Relaxed point defects in Li5K27Si32 (P1)

Each is one defect in a periodic cell, named by the atoms that it adds and removes. Nearby atoms may have rearranged, and its site needn't be the most stable one. Unless it was free, the lattice is the bulk crystal's, which may come from another functional.

One interstitial K atom (K55Li10Si64, charge +1), relaxed in r2SCAN:
129
Lattice="-12.2276 0.0919 12.4822 12.3324 12.5206 0 -0.2082 12.4273 -12.4814" pbc="T T T"
Si 1.191 13.459 -10.096
Si 2.786 15.237 -10.069
Si 5.755 19.749 -10.124
K -1.913 12.147 -9.729
K 2.697 18.533 -9.189
Si 10.35 21.448 -8.76
K 7.144 22.52 -8.717
K -0.073 16 -8.35
Si -0.16 8.991 -7.217
Si 7.557 15.34 -7.212
Si -3.219 13.683 -7.035
Si 10.362 19.911 -6.945
K 3.333 21.416 -6.888
K 4.013 15.241 -6.833
K 0.565 12.669 -6.363
Li -5.681 12.83 -6.346
Li 0.497 18.964 -6.319
K 6.782 19.143 -6.334
K -2.879 10.447 -5.81
K 10.295 16.682 -5.845
Si 4.294 11.981 -5.724
K -2.336 16.666 -5.712
Si 3.011 18.252 -5.65
Si 6.026 22.872 -5.476
Si 1.256 16.577 -5.366
K 1.11 9.443 -4.069
K 1.052 21.92 -4.075
Si 1.455 5.961 -3.893
Si 4.32 10.426 -3.916
Si -6.499 12.175 -3.875
Si 5.901 12.212 -3.899
K 6.309 15.733 -3.93
Si 4.261 22.905 -3.878
Si 3.063 16.709 -3.829
Si 1.426 18.442 -3.811
K 9.131 13.349 -3.573
K -3.274 13.358 -3.567
K -1.738 7.099 -3.528
K -1.778 19.589 -3.479
K 2.896 13.452 -2.974
K 4.436 19.687 -2.85
Si -1.799 10.379 -2.576
Si -0.264 12.206 -2.575
Si -3.242 16.602 -2.485
K -5.062 9.463 -2.441
K 0.008 15.702 -2.39
Si 9.187 16.614 -2.45
K 0.114 3.215 -2.346
Si 7.75 18.508 -2.321
Si -0.031 10.397 -0.975
Si -0.12 22.851 -0.976
Si -5.013 16.629 -0.893
Si -1.9 11.943 -0.783
Si 10.454 11.884 -0.798
Si 7.443 16.632 -0.81
K -9.03 10.562 -0.654
K 3.44 10.619 -0.658
Si -3.163 18.201 -0.722
Si -2.935 5.547 -0.564
K 1.051 7.074 -0.596
K 3.907 16.792 -0.559
K -5.568 12.885 -0.174
Li -11.883 12.844 -0.087
K 6.776 12.779 -0.132
Li 0.534 12.879 -0.095
Li -5.616 19.127 -0.077
Li -5.607 6.588 0.017
K 0.506 19.096 0.011
K -2.758 8.834 0.402
K -2.304 15.131 0.449
K -2.357 2.384 0.452
Si 4.353 7.53 0.535
Si -9.531 13.895 0.51
K -2.833 21.406 0.468
Si 4.204 20.023 0.598
Si -6.265 9.067 0.739
Si 6.172 9.12 0.727
Si 2.942 13.812 0.668
Si 1.108 15.383 0.848
Si 1.109 2.976 0.951
Li -0.756 5.135 1.34
K -11.284 9.999 2.238
K 1.143 9.995 2.22
Si -8.053 9.147 2.318
Si 4.391 9.117 2.314
K -6.127 16.338 2.321
K 6.122 16.256 2.313
Si -6.537 7.324 2.43
Si 1.308 13.503 2.423
Si 2.833 15.339 2.503
K -1.757 12.158 2.688
K -3.223 18.488 2.783
K -3.535 6.038 2.911
K -7.938 12.414 3.261
Li -0.044 15.694 3.253
K 4.425 12.37 3.358
K 2.795 18.549 3.382
Si -0.369 7.033 3.509
Si -4.584 13.64 3.617
Si -3.076 2.837 3.666
Si -1.847 8.9 3.679
K -5.055 10.115 3.74
Si 7.67 13.58 3.661
Si -2.839 15.279 3.738
Si -0.303 19.751 3.693
Si 0.065 8.842 5.097
Si -4.824 2.877 5.281
Si -1.794 7.318 5.46
Si -3.008 13.665 5.475
K -8.87 9.01 5.568
K -8.254 2.773 5.656
Li -11.678 6.601 6.101
Li -5.467 12.934 6.108
K 0.643 13.179 6.083
K -5.548 6.662 6.214
K -2.64 10.423 6.623
Si -9.139 5.83 6.813
Si 4.406 12.044 6.811
Si -10.926 4.197 7.018
Si -6.116 10.463 6.997
K -5.975 3.227 8.542
Si -9.17 4.289 8.634
K -9.298 0.995 9.517
K -7.716 7.272 9.525
Si -1.648 10.442 9.875
Si -0.109 12.265 9.924
Si -4.58 5.989 9.954
K -4.884 9.537 10.014
K -8.23 4.387 11.883

One Li vacancy (K54Li9Si64, charge -1), relaxed in r2SCAN:
127
Lattice="-12.2276 0.0919 12.4822 12.3324 12.5206 0 -0.2082 12.4273 -12.4814" pbc="T T T"
Si 1.299 13.386 -10.179
Si 2.921 15.113 -10.165
Si 5.709 19.667 -10.095
K -1.916 12.217 -9.805
K 2.543 18.261 -9.144
Si 10.358 21.482 -8.796
K 7.114 22.468 -8.705
Si 7.503 15.364 -7.26
Si -0.173 8.988 -7.232
Si -3.294 13.62 -7.04
Si 10.318 19.939 -6.982
K 3.953 15.237 -6.914
K 3.246 21.398 -6.879
K 0.404 13.325 -6.77
Li 0.489 19.08 -6.357
Li -5.723 12.796 -6.338
K 6.703 19.111 -6.285
K -2.103 16.683 -6.096
K 10.257 16.717 -5.894
K -2.849 10.484 -5.814
Si 4.277 12.007 -5.698
Si 3.041 18.259 -5.652
Si 1.245 16.635 -5.497
Si 5.99 22.845 -5.472
K 1.045 9.488 -4.054
K 6.215 15.703 -4.018
K 1.005 21.958 -4.001
Si 1.393 5.918 -3.91
Si 4.301 10.442 -3.901
Si -6.513 12.148 -3.869
Si 5.901 12.212 -3.887
Si 2.981 16.687 -3.86
Si 1.383 18.455 -3.877
Si 4.232 22.89 -3.864
K -3.307 13.419 -3.576
K -1.783 7.132 -3.52
K 9.086 13.42 -3.518
K -1.829 19.649 -3.543
K 2.838 13.414 -2.985
K 4.358 19.673 -2.861
Si -0.327 12.213 -2.561
Si -3.244 16.703 -2.624
Si 9.157 16.664 -2.554
K 0.074 3.16 -2.465
Si -1.88 10.409 -2.549
K -0.021 15.715 -2.493
Si 7.555 18.43 -2.521
K -5.097 9.405 -2.449
Si -4.986 16.614 -0.988
Si -0.117 10.398 -0.946
Si 7.412 16.592 -0.926
Si -0.169 22.907 -0.947
Si -1.961 11.983 -0.767
Si 10.462 12.014 -0.763
Si -3.186 18.234 -0.786
Si -3.121 5.702 -0.748
K -9.022 10.456 -0.621
K 3.352 10.494 -0.633
K 3.925 16.76 -0.611
K -5.674 12.839 -0.175
Li -5.588 6.562 -0.053
Li -11.776 12.849 -0.13
Li 0.503 12.867 -0.1
K 6.816 12.923 -0.089
Li -5.665 19.097 -0.085
K 0.604 6.481 -0.016
K 0.46 19.065 0.009
K -2.315 15.174 0.384
K -2.052 2.751 0.508
K -2.805 8.911 0.465
Si -9.277 13.651 0.503
K -2.892 21.467 0.45
Si 4.266 7.418 0.602
Si 2.929 13.771 0.629
Si 4.261 19.938 0.633
Si 1.367 2.792 0.735
Si 6.081 9.042 0.743
Si -6.263 9.043 0.76
Si 1.111 15.364 0.815
K 1.128 9.99 2.242
K -6.115 16.286 2.242
K -11.242 10.023 2.253
K 6.207 16.311 2.295
Si -6.406 7.252 2.411
Si -8.001 9.022 2.39
Si 4.334 9.016 2.367
Si 1.327 13.514 2.419
Si 2.876 15.335 2.433
K -1.756 12.239 2.678
K -3.134 5.985 2.767
K -3.261 18.517 2.758
Li -0.034 15.689 3.25
K -7.879 12.31 3.284
K 4.4 12.305 3.353
K 2.815 18.542 3.399
Si -3.112 2.743 3.643
Si -4.596 13.62 3.626
Si -0.237 7.307 3.712
Si -1.818 9.089 3.73
Si 7.572 13.536 3.679
Si -2.885 15.297 3.7
Si -0.325 19.751 3.677
K -5.032 10.058 3.784
Si -4.845 2.855 5.279
Si -0.024 9.154 5.294
Si -1.832 7.536 5.527
Si -3.03 13.732 5.485
K -8.92 9.035 5.621
K 4.066 15.273 5.616
Li -11.712 6.619 6.099
Li -5.486 12.948 6.109
K 0.619 13.027 6.074
K -5.449 6.653 6.188
K -2.712 10.571 6.714
Si -9.166 5.837 6.808
Si 4.38 12.028 6.827
Si 1.378 16.717 6.937
Si -6.148 10.473 7
K -5.993 3.244 8.477
Si -9.223 4.251 8.582
K -9.296 0.974 9.561
K -7.848 7.253 9.592
Si -4.64 6.035 9.924
Si -0.152 12.278 9.905
K -4.96 9.53 10.032
Si -1.741 10.504 9.952
K -8.199 4.295 11.822

One K vacancy (K53Li10Si64, charge -1), relaxed in r2SCAN:
127
Lattice="-12.2276 0.0919 12.4822 12.3324 12.5206 0 -0.2082 12.4273 -12.4814" pbc="T T T"
Si 1.179 13.383 -10.063
Si 5.687 19.617 -10.053
Si 2.694 15.228 -10.038
K -1.916 12.117 -9.795
Li -0.215 15.559 -9.255
K 2.643 18.416 -9.059
Si 10.358 21.438 -8.792
K 7.141 22.486 -8.748
Si 7.482 15.347 -7.268
Si -0.175 8.968 -7.223
Si 10.332 19.902 -6.977
Si -3.151 13.664 -6.936
K 3.965 15.203 -6.87
K 3.286 21.439 -6.883
Li -5.622 12.859 -6.367
K 0.512 12.96 -6.429
Li 0.486 19.018 -6.361
K 6.735 19.119 -6.285
K -2.089 16.712 -5.868
K 10.25 16.681 -5.87
K -2.849 10.453 -5.811
Si 4.224 11.937 -5.797
Si 3.035 18.244 -5.634
Si 1.259 16.588 -5.523
Si 6.046 22.9 -5.504
K 1.08 9.425 -4.011
Si 4.285 10.424 -3.952
Si 5.846 12.215 -4.012
K 6.224 15.703 -4.011
K 1.04 21.905 -4.039
Si 1.407 5.89 -3.898
Si -6.482 12.205 -3.909
Si 2.978 16.647 -3.864
Si 1.354 18.396 -3.882
Si 4.261 22.947 -3.933
K -1.744 7.144 -3.543
K -3.285 13.418 -3.531
K -1.838 19.652 -3.506
K 8.976 13.364 -3.367
K 2.905 13.395 -2.937
K 4.352 19.673 -2.876
Si -1.839 10.403 -2.553
Si -0.288 12.209 -2.557
Si -3.257 16.688 -2.563
Si 9.124 16.71 -2.586
Si 7.595 18.543 -2.584
K -5.079 9.449 -2.478
K 0.012 3.159 -2.447
K -0.001 15.684 -2.438
Si -5.029 16.617 -0.96
Si 7.34 16.719 -1.006
Si -0.071 22.852 -1
Si -0.079 10.398 -0.942
Si -3.121 5.744 -0.78
Si 10.541 11.917 -0.765
Si -1.93 11.978 -0.771
K -9.003 10.509 -0.657
Si -3.207 18.215 -0.734
K 3.532 10.613 -0.603
K 3.903 16.751 -0.601
K -5.569 12.835 -0.174
Li -5.599 6.615 -0.099
Li -11.849 12.831 -0.108
Li 0.499 12.871 -0.071
Li -5.684 19.076 -0.058
K 0.508 6.515 0.026
K 0.46 19.052 0.011
K -2.486 2.508 0.379
K -2.809 8.917 0.444
K -2.334 15.167 0.426
K -2.879 21.443 0.428
Si 4.248 7.397 0.64
Si -9.458 13.77 0.628
Si 2.857 13.813 0.626
Si 4.238 19.979 0.587
Si -6.275 9.072 0.729
Si 1.135 2.811 0.821
Si 6.11 8.966 0.777
Si 1.046 15.395 0.877
K -11.256 9.968 2.231
K 1.158 9.976 2.247
K 6.256 16.152 2.173
K -6.193 16.277 2.263
Si -6.434 7.266 2.364
Si -8.019 9.049 2.356
Si 4.363 9.018 2.383
Si 2.855 15.345 2.448
Si 1.301 13.531 2.458
K -1.742 12.202 2.709
K -3.204 5.959 2.765
K -3.274 18.499 2.774
K 4.593 12.381 3.123
K -7.91 12.336 3.271
Li -0.056 15.707 3.293
K 2.835 18.531 3.378
Si -4.601 13.613 3.604
Si -4.511 1.085 3.694
Si -2.807 2.762 3.724
Si -0.26 7.197 3.7
Si -1.811 9.008 3.704
Si -2.887 15.284 3.719
Si -0.307 19.724 3.686
K -5.026 10.046 3.754
Si -4.634 2.958 5.258
Si -0.003 9.06 5.262
Si -1.836 7.483 5.527
Si -3.061 13.71 5.495
K -8.931 8.976 5.586
K 4.13 15.311 5.583
Li -11.698 6.586 6.106
Li -5.511 12.918 6.06
K 0.654 13.054 6.071
K -5.433 6.703 6.209
K -2.702 10.54 6.7
Si -9.149 5.809 6.827
Si 4.448 12.09 6.75
Si -6.179 10.431 6.933
Si 1.396 16.685 6.951
K -5.963 3.292 8.455
Si -9.211 4.222 8.604
K -9.293 0.978 9.525
K -7.828 7.271 9.61
Si -1.667 10.461 9.923
Si -0.097 12.252 9.884
Si -4.632 6.046 9.958
K -4.975 9.734 10.131
K -8.299 4.332 11.865
